Relaxed surfaces of ZrSnCs2Te4 (Pbcm)

Miller indices refer to the conventional cell with roughly a = 9.0 Å, b = 7.7 Å, c = 17.5 Å. A slab's termination, or an adsorbate's site, needn't be the most stable one. Unless it was free, the lattice is the bulk crystal's, which may come from another functional.

A (100) slab (16 Cs, 8 Sn, 32 Te and 8 Zr atoms), relaxed in r2SCAN+rVV10:
64
Lattice="7.6572 0 0 0 17.3827 0 0 0 32.2597" pbc="T T F"
Cs 7.193 4.346 7.811
Cs 4.292 13.037 7.811
Te 4.571 1.717 8.387
Te 4.571 6.974 8.387
Te 6.915 10.408 8.387
Te 6.915 15.666 8.387
Sn 1.914 0 8.562
Sn 1.914 8.691 8.562
Zr 5.743 0 10.234
Zr 5.743 8.691 10.234
Cs 3.114 4.346 10.502
Cs 0.715 13.037 10.502
Te 0.567 1.608 10.572
Te 0.567 7.083 10.572
Te 3.262 10.3 10.572
Te 3.262 15.774 10.572
Te 4.393 1.532 12.598
Cs 6.883 4.346 12.636
Te 4.393 7.16 12.598
Te 7.092 10.223 12.598
Cs 4.603 13.037 12.636
Te 7.092 15.851 12.598
Zr 1.914 0 12.865
Zr 1.914 8.691 12.865
Te 0.758 1.689 14.828
Te 0.758 7.003 14.828
Te 3.07 10.38 14.828
Te 3.07 15.694 14.828
Sn 5.743 0 14.926
Sn 5.743 8.691 14.926
Cs 3.425 4.346 14.977
Cs 0.403 13.037 14.977
Sn 1.914 0 17.334
Cs 7.254 4.346 17.282
Sn 1.914 8.691 17.334
Cs 4.232 13.037 17.282
Te 4.587 1.689 17.432
Te 4.587 7.003 17.432
Te 6.899 10.38 17.432
Te 6.899 15.694 17.432
Zr 5.743 0 19.395
Zr 5.743 8.691 19.395
Cs 3.054 4.346 19.624
Cs 0.774 13.037 19.624
Te 0.565 1.532 19.661
Te 0.565 7.16 19.661
Te 3.264 10.223 19.661
Te 3.264 15.851 19.661
Te 4.395 1.608 21.688
Te 4.395 7.083 21.688
Te 7.09 10.3 21.688
Te 7.09 15.774 21.688
Cs 6.942 4.346 21.758
Cs 4.544 13.037 21.758
Zr 1.914 0 22.026
Zr 1.914 8.691 22.026
Sn 5.743 0 23.698
Sn 5.743 8.691 23.698
Te 0.742 1.717 23.873
Te 0.742 6.974 23.873
Te 3.086 10.408 23.873
Te 3.086 15.666 23.873
Cs 3.365 4.346 24.449
Cs 0.464 13.037 24.449

A (100) slab (16 Cs, 8 Sn, 32 Te and 8 Zr atoms), relaxed in r2SCAN+rVV10:
64
Lattice="7.6572 0 0 0 17.3827 0 0 0 32.4145" pbc="T T F"
Cs 6.911 4.346 7.616
Cs 4.574 13.037 7.616
Te 4.052 1.353 7.849
Te 4.052 7.338 7.849
Te 7.433 10.045 7.849
Te 7.433 16.03 7.849
Zr 1.914 0 8.918
Zr 1.914 8.691 8.918
Sn 5.743 0 10.232
Sn 5.743 8.691 10.232
Cs 3.522 4.346 10.26
Cs 0.307 13.037 10.26
Te 0.635 1.86 10.499
Te 0.635 6.831 10.499
Te 3.194 10.552 10.499
Te 3.194 15.522 10.499
Te 4.585 1.637 12.889
Te 4.585 7.054 12.889
Te 6.9 10.328 12.889
Te 6.9 15.746 12.889
Sn 1.914 0 13.028
Cs 7.131 4.346 12.96
Sn 1.914 8.691 13.028
Cs 4.355 13.037 12.96
Zr 5.743 0 14.901
Zr 5.743 8.691 14.901
Cs 3.092 4.346 14.987
Cs 0.737 13.037 14.987
Te 0.551 1.58 15.266
Te 0.551 7.112 15.266
Te 3.278 10.271 15.266
Te 3.278 15.803 15.266
Te 4.38 1.58 17.149
Te 4.38 7.112 17.149
Te 7.106 10.271 17.149
Te 7.106 15.803 17.149
Cs 6.92 4.346 17.427
Cs 4.565 13.037 17.427
Zr 1.914 0 17.514
Zr 1.914 8.691 17.514
Sn 5.743 0 19.387
Sn 5.743 8.691 19.387
Te 0.757 1.637 19.525
Cs 3.303 4.346 19.454
Te 0.757 7.054 19.525
Te 3.072 10.328 19.525
Cs 0.526 13.037 19.454
Te 3.072 15.746 19.525
Te 4.463 1.86 21.916
Te 4.463 6.831 21.916
Te 7.022 10.552 21.916
Te 7.022 15.522 21.916
Sn 1.914 0 22.183
Cs 7.35 4.346 22.155
Sn 1.914 8.691 22.183
Cs 4.135 13.037 22.155
Zr 5.743 0 23.496
Zr 5.743 8.691 23.496
Te 0.224 1.353 24.565
Te 0.224 7.338 24.565
Te 3.605 10.045 24.565
Te 3.605 16.03 24.565
Cs 3.083 4.346 24.799
Cs 0.746 13.037 24.799

A (110) slab (16 Cs, 8 Sn, 32 Te and 8 Zr atoms), relaxed in r2SCAN+rVV10 with the first 26 atoms held:
64
Lattice="11.8461 0 0 0 17.3827 0 0 0 28.3423" pbc="T T F"
Zr 0.346 0 11.955
Zr 0.346 8.691 11.955
Te 2.883 10.26 12.348
Te 2.883 15.814 12.348
Cs 2.824 4.346 12.502
Te 5.425 1.674 12.74
Te 5.425 7.018 12.74
Cs 5.341 13.037 13.137
Sn 7.999 0 13.421
Sn 7.999 8.691 13.421
Te 10.696 10.26 13.949
Te 10.696 15.814 13.949
Cs 10.554 4.346 14.033
Cs 1.292 13.037 14.31
Te 1.151 1.569 14.393
Te 1.151 7.122 14.393
Sn 3.847 0 14.921
Sn 3.847 8.691 14.921
Cs 6.505 4.346 15.205
Te 6.421 10.365 15.602
Te 6.421 15.709 15.602
Cs 9.022 13.037 15.841
Te 8.963 1.569 15.994
Te 8.963 7.122 15.994
Zr 11.5 0 16.387
Zr 11.5 8.691 16.387
Cs 3.699 4.346 7.818
Te 5.897 1.396 8.489
Te 5.897 7.295 8.489
Cs 11.362 4.346 9.172
Sn 8.707 8.816 9.422
Sn 8.707 17.258 9.422
Cs 2.131 13.037 9.57
Te 11.323 10.359 9.862
Te 11.323 15.715 9.862
Te 2.026 1.611 10.107
Te 2.026 7.08 10.107
Zr 4.548 0.261 10.608
Cs 7.123 4.346 10.556
Zr 4.548 8.43 10.608
Te 6.739 10.367 10.932
Te 6.739 15.707 10.932
Te 9.81 1.712 11.478
Te 9.81 6.98 11.478
Cs 9.383 13.037 11.486
Cs 2.463 4.346 16.856
Te 2.036 10.403 16.864
Te 2.036 15.671 16.864
Te 5.107 1.676 17.41
Te 5.107 7.016 17.41
Zr 7.298 8.953 17.734
Zr 7.298 17.122 17.734
Cs 4.723 13.037 17.786
Te 9.82 10.302 18.236
Te 9.82 15.772 18.236
Te 0.524 1.668 18.48
Te 0.524 7.024 18.48
Cs 9.715 4.346 18.773
Sn 3.139 0.125 18.92
Sn 3.139 8.566 18.92
Cs 0.484 13.037 19.171
Te 5.949 10.088 19.853
Te 5.949 15.986 19.853
Cs 8.147 13.037 20.524

A (101) slab (16 Cs, 8 Sn, 32 Te and 8 Zr atoms), relaxed in r2SCAN+rVV10 with the first 30 atoms held:
64
Lattice="7.6572 0 0 0 19.5923 0 0 0 32.0538" pbc="T T F"
Te 6.887 7.713 12.403
Cs 3.416 1.257 13.035
Sn 1.914 6.133 12.992
Cs 0.729 11.071 13.068
Zr 1.914 15.961 13.054
Te 7.083 14.502 13.647
Te 4.599 4.743 13.947
Te 0.77 18.39 14.097
Te 3.254 8.632 14.397
Cs 7.244 2.284 15.009
Zr 5.743 7.172 14.99
Cs 4.558 12.063 14.976
Sn 5.743 17 15.052
Te 3.059 15.42 15.641
Te 0.574 5.848 15.844
Te 7.083 9.574 16.209
Te 4.599 0.002 16.412
Cs 0.413 13.139 17.045
Sn 1.914 18.014 17.002
Cs 3.099 3.359 17.078
Zr 1.914 8.25 17.063
Te 4.403 6.79 17.657
Te 6.887 16.624 17.957
Te 3.059 10.679 18.107
Te 0.574 0.921 18.407
Cs 6.928 4.352 18.986
Cs 4.242 14.165 19.019
Zr 5.743 19.053 19
Sn 5.743 9.289 19.062
Te 0.77 7.709 19.651
Te 0.606 3.22 7.51
Cs 6.973 6.829 8.317
Te 4.676 15.495 8.419
Cs 2.941 18.737 8.431
Sn 2.222 14.064 9.237
Zr 2.179 3.897 9.525
Te 4.504 2.477 9.696
Te 2.997 6.53 9.885
Te 6.894 12.329 9.996
Te 0.659 16.264 10.329
Cs 7.045 0.021 10.711
Cs 4.128 10.017 10.731
Zr 5.813 14.709 10.874
Sn 5.598 4.983 11.239
Te 0.67 3.499 11.833
Te 3.295 13.511 11.894
Te 4.393 17.258 12.148
Te 3.264 17.757 19.905
Te 4.362 1.911 20.16
Te 6.987 11.923 20.221
Sn 2.059 10.44 20.814
Zr 1.844 0.713 21.18
Cs 3.529 5.405 21.323
Cs 0.612 15.401 21.343
Te 6.999 18.751 21.725
Te 0.763 3.093 22.058
Te 4.66 8.893 22.169
Te 3.153 12.945 22.357
Zr 5.478 11.525 22.528
Sn 5.435 1.358 22.817
Cs 4.716 16.278 23.622
Te 2.982 19.52 23.635
Cs 0.684 8.593 23.737
Te 7.052 12.202 24.544

A (210) slab (24 Cs, 12 Sn, 48 Te and 12 Zr atoms), relaxed in r2SCAN+rVV10 with the first 36 atoms held:
96
Lattice="17.3827 0 0 0 17.7828 0 0 0 29.6122" pbc="T T F"
Te 10.365 5.594 12.429
Te 15.709 5.594 12.429
Te 1.674 12.189 13.291
Te 7.018 12.189 13.291
Cs 13.037 16.608 13.416
Te 1.569 16.769 13.448
Te 7.122 16.769 13.448
Cs 13.037 3.216 13.509
Te 1.569 3.322 13.635
Te 7.122 3.322 13.635
Te 1.674 7.565 13.592
Te 7.018 7.565 13.592
Cs 13.037 7.97 13.608
Cs 13.037 12.398 13.638
Zr 0 1.055 14.839
Zr 8.691 1.055 14.839
Zr 0 5.539 14.773
Zr 8.691 5.539 14.773
Sn 0 9.981 14.779
Sn 8.691 9.981 14.779
Sn 0 14.396 14.833
Sn 8.691 14.396 14.833
Te 10.26 3.272 15.978
Te 15.814 3.272 15.978
Cs 4.346 11.979 15.974
Cs 4.346 16.407 16.004
Te 10.365 16.812 16.02
Te 15.709 16.812 16.02
Cs 4.346 3.379 16.103
Te 10.26 7.608 16.164
Te 15.814 7.608 16.164
Cs 4.346 7.769 16.197
Te 10.365 12.188 16.321
Te 15.709 12.188 16.321
Te 1.674 1 17.183
Te 7.018 1 17.183
Cs 4.346 12.146 8.033
Cs 4.346 16.785 7.985
Te 10.587 16.807 8.7
Te 15.487 16.807 8.7
Cs 13.037 14.068 9.209
Cs 13.037 1.682 9.365
Te 1.434 10.26 9.486
Te 7.258 10.26 9.486
Te 1.538 14.422 9.542
Te 7.154 14.422 9.542
Te 1.741 0.891 9.771
Te 6.951 0.891 9.771
Zr 8.77 16.61 10.668
Zr 17.304 16.61 10.668
Zr 0.239 12.283 10.997
Zr 8.452 12.283 10.997
Sn 0.125 2.97 11.076
Sn 8.566 2.97 11.076
Sn 8.75 8.038 11.189
Sn 17.324 8.038 11.189
Cs 4.346 5.307 11.663
Cs 4.346 9.831 11.876
Te 10.382 10.288 12.003
Te 15.692 10.288 12.003
Cs 4.346 14.636 12.038
Te 10.265 14.381 12.058
Te 15.809 14.381 12.058
Te 10.292 0.988 12.278
Te 15.782 0.988 12.278
Cs 4.346 1.128 12.382
Cs 13.037 5.466 17.23
Te 1.6 5.606 17.334
Te 7.091 5.606 17.334
Cs 13.037 9.741 17.574
Te 1.574 9.996 17.555
Te 7.117 9.996 17.555
Te 1.691 14.089 17.609
Te 7.001 14.089 17.609
Cs 13.037 14.546 17.737
Cs 13.037 1.287 17.949
Sn 0.058 16.339 18.423
Sn 8.633 16.339 18.423
Sn 8.817 3.624 18.536
Sn 17.257 3.624 18.536
Zr 8.931 12.094 18.616
Zr 17.143 12.094 18.616
Zr 0.078 7.767 18.944
Zr 8.613 7.767 18.944
Te 10.432 5.703 19.841
Te 15.642 5.703 19.841
Te 10.229 9.955 20.07
Te 15.845 9.955 20.07
Te 10.125 14.117 20.126
Te 15.949 14.117 20.126
Cs 4.346 4.913 20.248
Cs 4.346 10.309 20.404
Te 1.896 7.57 20.912
Te 6.796 7.57 20.912
Cs 13.037 7.592 21.627
Cs 13.037 12.232 21.579

A (100) slab (8 Cs, 4 Sn, 16 Te and 4 Zr atoms), relaxed in r2SCAN+rVV10:
32
Lattice="7.6572 0 0 0 17.3827 0 0 0 23.2209" pbc="T T F"
Cs 7.216 4.346 7.854
Cs 4.27 13.037 7.854
Te 4.565 1.74 8.391
Te 4.565 6.951 8.391
Te 6.921 10.431 8.391
Te 6.921 15.643 8.391
Sn 1.914 0 8.582
Sn 1.914 8.691 8.582
Zr 5.743 0 10.189
Zr 5.743 8.691 10.189
Te 0.555 1.574 10.601
Cs 3.072 4.346 10.551
Te 0.555 7.117 10.601
Te 3.273 10.265 10.601
Cs 0.756 13.037 10.551
Te 3.273 15.809 10.601
Te 4.384 1.574 12.62
Te 4.384 7.117 12.62
Te 7.102 10.265 12.62
Te 7.102 15.809 12.62
Cs 6.901 4.346 12.67
Cs 4.585 13.037 12.67
Zr 1.914 0 13.032
Zr 1.914 8.691 13.032
Sn 5.743 0 14.639
Sn 5.743 8.691 14.639
Te 0.736 1.74 14.83
Te 0.736 6.951 14.83
Te 3.092 10.431 14.83
Te 3.092 15.643 14.83
Cs 3.387 4.346 15.367
Cs 0.441 13.037 15.367

A (100) slab with CO added as an adsorbate (1 C, 8 Cs, 1 O, 4 Sn, 16 Te and 4 Zr atoms), relaxed in r2SCAN+rVV10 with the first 16 atoms held:
34
Lattice="7.6572 0 0 0 17.3827 0 0 0 23.2209" pbc="T T F"
Cs 7.216 4.346 6.604
Cs 4.27 13.037 6.604
Te 4.565 1.74 7.141
Te 4.565 6.951 7.141
Te 6.921 10.431 7.141
Te 6.921 15.643 7.141
Sn 1.914 0 7.332
Sn 1.914 8.691 7.332
Zr 5.743 0 8.939
Zr 5.743 8.691 8.939
Cs 3.072 4.346 9.301
Cs 0.756 13.037 9.301
Te 0.555 1.574 9.351
Te 0.555 7.117 9.351
Te 3.273 10.265 9.351
Te 3.273 15.809 9.351
Te 4.385 1.576 11.368
Cs 6.899 4.349 11.413
Te 4.382 7.116 11.367
Te 7.098 10.262 11.364
Cs 4.582 13.034 11.426
Te 7.097 15.812 11.369
Zr 1.911 0.007 11.773
Zr 1.911 8.688 11.78
Sn 5.733 8.696 13.389
Sn 5.734 17.377 13.391
Te 0.733 1.742 13.567
Te 0.73 6.951 13.575
Te 3.092 10.427 13.577
Te 3.095 15.651 13.578
Cs 3.385 4.356 14.119
Cs 0.425 13.042 14.114
C 0.378 15.99 15.922
O 0.648 16.75 16.708

A (100) slab with CO added as an adsorbate (1 C, 8 Cs, 1 O, 4 Sn, 16 Te and 4 Zr atoms), relaxed in r2SCAN+rVV10 with the first 16 atoms held:
34
Lattice="7.6572 0 0 0 17.3827 0 0 0 23.2209" pbc="T T F"
Cs 7.216 4.346 6.604
Cs 4.27 13.037 6.604
Te 4.565 1.74 7.141
Te 4.565 6.951 7.141
Te 6.921 10.431 7.141
Te 6.921 15.643 7.141
Sn 1.914 0 7.332
Sn 1.914 8.691 7.332
Zr 5.743 0 8.939
Zr 5.743 8.691 8.939
Cs 3.072 4.346 9.301
Cs 0.756 13.037 9.301
Te 0.555 1.574 9.351
Te 0.555 7.117 9.351
Te 3.273 10.265 9.351
Te 3.273 15.809 9.351
Te 4.389 1.571 11.379
Cs 6.893 4.352 11.417
Te 4.38 7.122 11.37
Te 7.096 10.271 11.366
Cs 4.574 13.04 11.43
Te 7.113 15.795 11.351
Zr 1.909 8.698 11.779
Zr 1.919 17.377 11.776
Sn 5.744 8.694 13.39
Sn 5.788 17.377 13.372
Te 0.721 1.736 13.566
Te 0.722 6.96 13.575
Te 3.086 10.433 13.579
Te 3.092 15.66 13.591
Cs 3.368 4.358 14.142
Cs 0.439 13.041 14.128
O 3.746 1.698 16.077
C 4.11 0.653 16.317
